Relaxed structures from a DFT study of the coincidence interface of Pnma NiSi(010) with two sheets of graphene

They can include metastable forms and reference structures, such as a clean host or a free molecule. Learned potentials proposed many of the starting structures, and made any amorphous part.

A slab (C84Ni64Si64), relaxed in r2SCAN+rVV10 with the first 58 atoms held:
212
Lattice="5.0979 5.5565 0 -10.1958 11.1131 0 0 0 31.4698" pbc="T T F"
C -0.594 2.065 9.872
C 0.781 2.507 9.875
C -1.647 3.036 9.875
C 1.106 3.917 9.874
C -1.322 4.446 9.883
C 2.48 4.359 9.877
C 0.053 4.889 9.88
C -3.749 4.976 9.899
C -2.375 5.417 9.9
C 2.805 5.77 9.877
C -4.802 5.947 9.908
C 4.179 6.212 9.87
C 0.378 6.3 9.882
C 1.752 6.742 9.875
C -2.049 6.828 9.909
C -0.675 7.27 9.9
C -4.477 7.357 9.917
C -3.103 7.799 9.912
C -6.905 7.886 9.911
C 2.077 8.151 9.875
C -5.531 8.328 9.918
C -0.35 8.68 9.902
C -7.959 8.858 9.897
C 1.024 9.122 9.89
C -2.778 9.209 9.917
C -5.206 9.739 9.913
C -1.403 9.651 9.912
C -3.831 10.181 9.917
C -7.634 10.268 9.884
C -6.26 10.71 9.893
C -1.078 11.061 9.912
C -8.687 11.239 9.872
C -3.506 11.59 9.918
C -2.132 12.033 9.918
C -5.935 12.12 9.886
C -8.362 12.648 9.872
C -4.56 12.562 9.904
C -6.988 13.09 9.874
C -4.235 13.972 9.891
C -6.663 14.5 9.875
C -5.289 14.943 9.879
C -4.963 16.353 9.871
Si 2.358 3.109 13.342
Si -0.199 5.089 13.35
Si -7.851 8.66 13.34
Si -5.306 10.656 13.347
Si -5.287 16.212 13.337
Ni 0.627 1.664 13.411
Si -2.741 3.088 13.35
Ni -1.927 6.532 13.419
Ni 3.173 6.527 13.418
Ni -4.482 7.213 13.426
Ni 0.625 7.204 13.428
Si -2.754 8.647 13.355
Si -0.206 10.655 13.353
Ni -7.029 12.102 13.422
Ni -1.935 12.096 13.421
Ni -4.481 12.772 13.414
C 0.506 1.025 6.51
C -0.548 1.996 6.51
C 2.205 2.877 6.511
C -0.222 3.407 6.511
C 1.152 3.848 6.511
C -2.65 3.936 6.518
C -1.276 4.378 6.516
C 3.905 4.73 6.511
C -3.703 4.907 6.524
C 1.477 5.259 6.511
C 2.851 5.701 6.511
C -0.951 5.788 6.518
C 0.423 6.23 6.516
C -3.378 6.317 6.526
C -5.806 6.846 6.53
C -2.004 6.759 6.524
C 3.176 7.111 6.511
C -4.432 7.288 6.53
C 0.749 7.64 6.518
C -6.859 7.817 6.528
C 2.123 8.082 6.515
C -1.679 8.169 6.526
C -0.305 8.611 6.524
C -4.106 8.699 6.53
C -2.732 9.14 6.53
C -6.534 9.228 6.525
C -5.16 9.67 6.528
C 0.02 10.022 6.526
C -7.588 10.199 6.52
C -2.407 10.551 6.53
C -1.033 10.993 6.53
C -4.835 11.08 6.526
C -3.461 11.522 6.528
C -7.262 11.609 6.517
C -5.888 12.051 6.52
C -8.316 12.58 6.512
C -3.135 12.932 6.525
C -5.563 13.461 6.517
C -4.189 13.903 6.52
C -6.616 14.432 6.512
C -3.864 15.314 6.517
C -4.917 16.285 6.512
Si -0.932 2.236 14.953
Ni 0.728 3.764 14.967
Ni -1.823 4.422 14.966
Ni 3.282 4.427 14.968
Si -3.485 5.947 14.955
Si 1.616 5.945 14.959
Si -6.042 7.803 14.954
Si -0.938 7.798 14.953
Ni -4.378 9.327 14.962
Ni 0.726 9.321 14.962
Ni -6.925 9.985 14.965
Ni -1.828 9.983 14.964
Si -8.587 11.513 14.955
Si -3.491 11.51 14.954
Si -6.033 13.359 14.956
Ni -4.372 14.885 14.964
Ni 0.645 1.662 16.65
Si -2.775 3.166 16.618
Si 2.325 3.17 16.62
Si -0.225 5.024 16.619
Ni -1.906 6.531 16.644
Ni 3.194 6.531 16.648
Ni -4.456 7.217 16.643
Ni 0.644 7.216 16.645
Si -7.875 8.727 16.619
Si -2.778 8.724 16.617
Si -5.325 10.583 16.619
Si -0.227 10.581 16.616
Ni -7.004 12.09 16.646
Ni -1.907 12.089 16.644
Ni -4.455 12.776 16.648
Si -5.32 16.139 16.622
Si -0.958 2.252 18.295
Ni 0.728 3.757 18.298
Ni -1.821 4.435 18.295
Ni 3.279 4.436 18.299
Si -3.507 5.941 18.291
Si 1.592 5.941 18.294
Si -6.057 7.807 18.292
Si -0.959 7.807 18.292
Ni -4.372 9.314 18.296
Ni 0.726 9.314 18.295
Ni -6.918 9.992 18.297
Ni -1.821 9.992 18.294
Si -8.603 11.498 18.296
Si -3.507 11.498 18.293
Si -6.056 13.364 18.295
Ni -4.37 14.871 18.3
Ni -4.461 7.214 19.95
Ni 0.638 1.658 19.954
Si -2.776 3.164 19.955
Si 2.323 3.163 19.957
Si -0.227 5.03 19.956
Ni -1.914 6.536 19.951
Ni 3.185 6.536 19.954
Ni 0.637 7.214 19.951
Si -7.873 8.72 19.957
Si -2.776 8.72 19.954
Si -5.325 10.587 19.956
Si -0.228 10.586 19.954
Ni -7.011 12.092 19.955
Ni -1.914 12.092 19.952
Ni -4.46 12.77 19.953
Si -5.324 16.144 19.958
Si -0.958 2.246 21.633
Ni 0.721 3.754 21.603
Ni -1.828 4.44 21.603
Ni 3.27 4.439 21.605
Si -3.509 5.947 21.63
Si 1.589 5.947 21.632
Si -6.055 7.801 21.632
Si -0.958 7.802 21.631
Ni -4.377 9.309 21.602
Ni 0.721 9.31 21.601
Ni -6.925 9.995 21.605
Ni -1.828 9.995 21.603
Si -8.606 11.503 21.634
Si -3.508 11.503 21.632
Si -6.055 13.359 21.634
Ni -4.376 14.866 21.604
Ni 0.639 1.646 23.29
Si -2.796 3.172 23.294
Si 2.303 3.171 23.296
Si -0.247 5.023 23.293
Ni -1.911 6.547 23.286
Ni 3.187 6.547 23.288
Ni -4.459 7.202 23.287
Ni 0.638 7.203 23.287
Si -7.892 8.726 23.296
Si -2.795 8.727 23.294
Si -5.343 10.578 23.293
Si -0.246 10.578 23.292
Ni -7.008 12.103 23.288
Ni -1.91 12.102 23.287
Ni -4.459 12.759 23.289
Si -5.345 16.136 23.294
Ni 0.742 3.759 24.826
Ni -1.805 4.437 24.826
Ni 3.293 4.436 24.827
Ni -4.355 9.313 24.826
Ni 0.742 9.314 24.826
Ni -6.901 9.991 24.826
Ni -1.803 9.991 24.826
Ni -4.355 14.87 24.826
Si -0.989 2.317 24.916
Si -3.536 5.876 24.913
Si 1.562 5.876 24.913
Si -6.084 7.87 24.917
Si -0.988 7.871 24.916
Si -8.631 11.43 24.912
Si -3.533 11.43 24.913
Si -6.086 13.429 24.917
